Relaxed surfaces of SiCr2B4Ti (Pmmm)

Miller indices refer to the conventional cell with roughly a = 3.0 Å, b = 3.0 Å, c = 7.8 Å. A slab's termination, or an adsorbate's site, needn't be the most stable one. Unless it was free, the lattice is the bulk crystal's, which may come from another functional.

A (001) slab (32 B, 16 Cr, 8 Si and 8 Ti atoms), relaxed in r2SCAN:
64
Lattice="5.9295 0 0 0 6.0753 0 0 0 30.3002" pbc="T T F"
Si 2.965 0 7.43
Si 0 3.038 7.43
Cr 1.482 1.519 8.752
Cr 4.447 1.519 8.752
Cr 1.482 4.556 8.752
Cr 4.447 4.556 8.752
B 0 0 9.424
B 2.965 3.038 9.424
B 2.965 0 9.486
B 0 3.038 9.486
B 1.476 0 10.353
B 4.454 0 10.353
B 1.489 3.038 10.353
B 4.44 3.038 10.353
Ti 0 1.514 11.253
Ti 2.965 1.524 11.253
Ti 0 4.562 11.253
Ti 2.965 4.551 11.253
B 1.482 0 12.148
B 4.448 0 12.148
B 1.483 3.038 12.148
B 4.447 3.038 12.148
B 0 0 13.045
B 2.965 0 13.043
B 0 3.038 13.043
B 2.965 3.038 13.045
Cr 1.482 1.519 13.726
Cr 4.447 1.519 13.726
Cr 1.482 4.556 13.726
Cr 4.447 4.556 13.726
Si 2.965 0 15.149
Si 0 3.038 15.149
Si 0 0 15.152
Si 2.965 3.038 15.152
Cr 1.482 1.519 16.574
Cr 4.447 1.519 16.574
Cr 1.482 4.556 16.574
Cr 4.447 4.556 16.574
B 0 0 17.257
B 2.965 0 17.255
B 0 3.038 17.255
B 2.965 3.038 17.257
B 1.483 0 18.152
B 4.447 0 18.152
B 1.482 3.038 18.152
B 4.448 3.038 18.152
Ti 0 1.524 19.048
Ti 2.965 1.514 19.048
Ti 0 4.551 19.048
Ti 2.965 4.562 19.048
B 1.489 0 19.947
B 4.44 0 19.947
B 1.476 3.038 19.947
B 4.454 3.038 19.947
B 0 0 20.814
B 2.965 3.038 20.814
B 2.965 0 20.876
B 0 3.038 20.876
Cr 1.482 1.519 21.549
Cr 4.447 1.519 21.549
Cr 1.482 4.556 21.549
Cr 4.447 4.556 21.549
Si 0 0 22.87
Si 2.965 3.038 22.87

A (001) slab (16 B, 8 Cr, 4 Si and 4 Ti atoms), relaxed in r2SCAN with the first 12 atoms held:
32
Lattice="2.9647 0 0 0 6.0753 0 0 0 28.8781" pbc="T T F"
B 1.482 0 12.147
B 1.482 3.038 12.147
B 0 0 13.042
B 0 3.038 13.042
Cr 1.482 1.519 13.728
Cr 1.482 4.556 13.728
Si 0 0 15.15
Si 0 3.038 15.15
Cr 1.482 1.519 16.572
Cr 1.482 4.556 16.572
B 0 0 17.258
B 0 3.038 17.258
Si 0 0 7.294
Si 0 3.038 7.294
Cr 1.482 1.519 8.768
Cr 1.482 4.556 8.768
B 0 0 9.447
B 0 3.038 9.447
B 1.482 0 10.355
B 1.482 3.038 10.355
Ti 0 1.519 11.254
Ti 0 4.556 11.254
B 1.482 0 18.153
B 1.482 3.038 18.153
Ti 0 1.519 19.053
Ti 0 4.556 19.053
B 1.482 0 19.942
B 1.482 3.038 19.942
B 0 0 20.877
B 0 3.038 20.877
Cr 1.482 1.519 21.49
Cr 1.482 4.556 21.49

A (111) slab (48 B, 24 Cr, 12 Si and 12 Ti atoms), relaxed in r2SCAN:
96
Lattice="8.3707 0 0 2.2047 8.198 0 0 0 26.043" pbc="T T F"
B 6.483 0.492 7.413
B 7.585 4.591 7.413
B 3.907 2.261 7.659
Cr 7.714 2.443 7.696
B 5.01 6.36 7.659
Cr 8.817 6.542 7.696
Si 0.051 0.044 7.794
Si 1.154 4.143 7.794
Ti 4.226 0.028 7.851
B 5.585 1.845 7.933
Ti 5.328 4.127 7.851
B 6.687 5.944 7.933
Cr 1.87 1.771 8.322
B 3.122 3.604 8.302
Cr 2.973 5.87 8.322
B 4.225 7.703 8.302
B 6.388 2.673 9.355
B 7.49 6.772 9.355
Cr 6.5 0.477 9.62
Cr 7.602 4.576 9.62
B 2.807 0.324 9.667
B 3.909 4.423 9.667
Ti 4.201 2.146 9.938
Ti 5.303 6.245 9.938
Si 8.349 2.138 10.054
B 5.567 3.978 10.142
Si 9.451 6.237 10.054
B 6.669 8.077 10.142
Cr 1.888 3.845 10.338
Cr 2.99 7.944 10.338
B 1.981 1.621 10.493
B 3.083 5.72 10.493
B 5.295 0.714 11.44
B 6.397 4.813 11.44
Cr 6.478 2.605 11.627
Cr 7.58 6.704 11.627
B 2.804 2.461 11.765
B 3.907 6.56 11.765
Ti 3.082 0.189 11.99
Si 7.263 0.188 12.023
Ti 4.184 4.288 11.99
Si 8.366 4.287 12.023
B 4.463 2.018 12.221
B 5.566 6.117 12.221
Cr 0.789 1.882 12.385
Cr 1.891 5.981 12.385
B 1.971 3.761 12.55
B 3.073 7.86 12.55
B 5.298 2.861 13.493
B 6.4 6.96 13.493
Cr 5.377 0.642 13.658
Cr 6.479 4.741 13.658
B 1.703 0.505 13.822
B 2.805 4.604 13.822
Si 7.273 2.335 14.02
Si 8.376 6.434 14.02
Ti 3.084 2.334 14.053
Ti 4.187 6.433 14.053
B 3.362 0.062 14.278
B 4.464 4.161 14.278
Cr 9.161 4.017 14.416
Cr 10.264 8.116 14.416
B 0.871 1.81 14.603
B 1.974 5.909 14.603
B 4.185 0.903 15.55
B 5.287 5.002 15.55
Cr 5.38 2.778 15.705
Cr 6.483 6.877 15.705
B 1.701 2.644 15.901
B 2.804 6.743 15.901
Si 6.188 0.386 15.989
Si 7.29 4.485 15.989
Ti 1.965 0.377 16.105
Ti 3.068 4.476 16.105
Cr 8.037 2.046 16.423
B 3.359 2.2 16.376
Cr 9.139 6.145 16.423
B 4.462 6.299 16.376
B 9.251 3.95 16.688
B 10.353 8.049 16.688
Cr 4.296 0.753 17.721
B 4.146 3.018 17.741
Cr 5.398 4.852 17.721
B 5.248 7.117 17.741
B 0.581 0.679 18.11
B 1.684 4.778 18.11
Ti 1.94 2.496 18.192
Si 6.115 2.48 18.249
Ti 3.043 6.595 18.192
Si 7.217 6.579 18.249
Cr 6.822 0.08 18.347
Cr 7.925 4.179 18.347
B 2.259 0.263 18.384
B 3.361 4.362 18.384
B 8.054 2.032 18.63
B 9.156 6.131 18.63

A (103) slab (24 B, 12 Cr, 6 Si and 6 Ti atoms), relaxed in r2SCAN:
48
Lattice="2.9647 0 0 0 11.9953 0 0 0 25.3243" pbc="T T F"
B 0 3.706 7.362
B 1.482 11.569 7.421
Ti 0 1.262 7.675
Si 0 7.361 7.68
B 1.482 3.035 7.799
Cr 1.482 5.254 7.767
Cr 1.482 9.371 7.788
B 0 10.964 7.784
B 1.482 1.922 9.299
B 0 6.012 9.309
Cr 1.482 11.759 9.622
Ti 0 3.666 9.663
Cr 1.482 7.619 9.801
Si 0 9.786 9.796
B 0 1.344 10
B 1.482 5.411 9.983
B 1.482 4.251 11.33
B 0 8.324 11.317
Cr 1.482 2.062 11.537
Si 0 0.019 11.688
Ti 0 5.994 11.661
Cr 1.482 9.921 11.816
B 0 3.653 12.001
B 1.482 7.738 11.993
B 1.482 6.565 13.332
B 0 10.65 13.323
Cr 1.482 4.382 13.509
Si 0 2.288 13.636
Ti 0 8.309 13.663
Cr 1.482 0.246 13.787
B 0 5.979 14.008
B 1.482 10.052 13.994
B 0 0.963 15.324
B 1.482 8.892 15.341
Si 0 4.517 15.528
Cr 1.482 6.684 15.524
Cr 1.482 2.543 15.702
Ti 0 10.637 15.661
B 1.482 0.385 16.025
B 0 8.291 16.016
B 0 3.339 17.538
Cr 1.482 4.932 17.537
B 1.482 11.268 17.526
Ti 0 1.047 17.649
Si 0 6.942 17.645
Cr 1.482 9.049 17.558
B 1.482 2.734 17.903
B 0 10.597 17.963

A (110) slab (40 B, 20 Cr, 10 Si and 10 Ti atoms), relaxed in r2SCAN with the first 32 atoms held:
80
Lattice="8.4893 0 0 -4.2446 7.8001 0 0 0 24.2476" pbc="T T F"
B -0.932 3.003 10.533
B 3.312 3.003 10.533
Ti 1.19 3.9 10.533
Ti 5.435 3.9 10.533
B -0.932 4.797 10.533
B 3.312 4.797 10.533
Si 2.277 0 11.593
Si 6.522 0 11.593
Cr 0.155 1.422 11.593
Cr 4.399 1.422 11.593
B 2.277 2.108 11.593
B 6.522 2.108 11.593
B -1.968 5.692 11.593
B 2.277 5.692 11.593
Cr 0.155 6.378 11.593
Cr 4.399 6.378 11.593
B 1.242 3.003 12.654
B 5.486 3.003 12.654
Ti -0.881 3.9 12.654
Ti 3.364 3.9 12.654
B 1.242 4.797 12.654
B 5.486 4.797 12.654
Si 0.206 0 13.715
Si 4.451 0 13.715
Cr 2.329 1.422 13.715
Cr 6.573 1.422 13.715
B 0.206 2.108 13.715
B 4.451 2.108 13.715
B 0.206 5.692 13.715
B 4.451 5.692 13.715
Cr -1.916 6.378 13.715
Cr 2.329 6.378 13.715
Si 2.124 0 7.145
Si 6.368 0 7.145
B 2.188 2.012 7.401
B 6.433 2.012 7.401
B -2.057 5.788 7.401
B 2.188 5.788 7.401
Cr -0.019 1.276 7.505
Cr 4.225 1.276 7.505
Cr -0.019 6.524 7.505
Cr 4.225 6.524 7.505
B 1.118 3.005 8.254
B 5.363 3.005 8.254
Ti -1.01 3.9 8.332
Ti 3.235 3.9 8.332
B 1.118 4.795 8.254
B 5.363 4.795 8.254
Cr 2.201 1.415 9.527
Cr 6.446 1.415 9.527
B 0.11 2.133 9.459
B 4.355 2.133 9.459
B 0.11 5.668 9.459
B 4.355 5.668 9.459
Cr -2.044 6.386 9.527
Cr 2.201 6.386 9.527
Si 0.109 0 9.618
Si 4.354 0 9.618
B -0.826 3.002 14.812
B 3.418 3.002 14.812
Ti 1.299 3.9 14.76
Ti 5.544 3.9 14.76
B -0.826 4.798 14.812
B 3.418 4.798 14.812
Cr 0.31 1.408 15.804
Cr 4.555 1.408 15.804
Cr 0.31 6.392 15.804
Cr 4.555 6.392 15.804
Si 2.422 0 15.889
Si 6.667 0 15.889
B 2.418 2.113 16.001
B 6.663 2.113 16.001
B -1.826 5.687 16.001
B 2.418 5.687 16.001
B 1.325 3.054 16.898
B 5.569 3.054 16.898
Ti -0.741 3.9 16.92
Ti 3.504 3.9 16.92
B 1.325 4.746 16.898
B 5.569 4.746 16.898
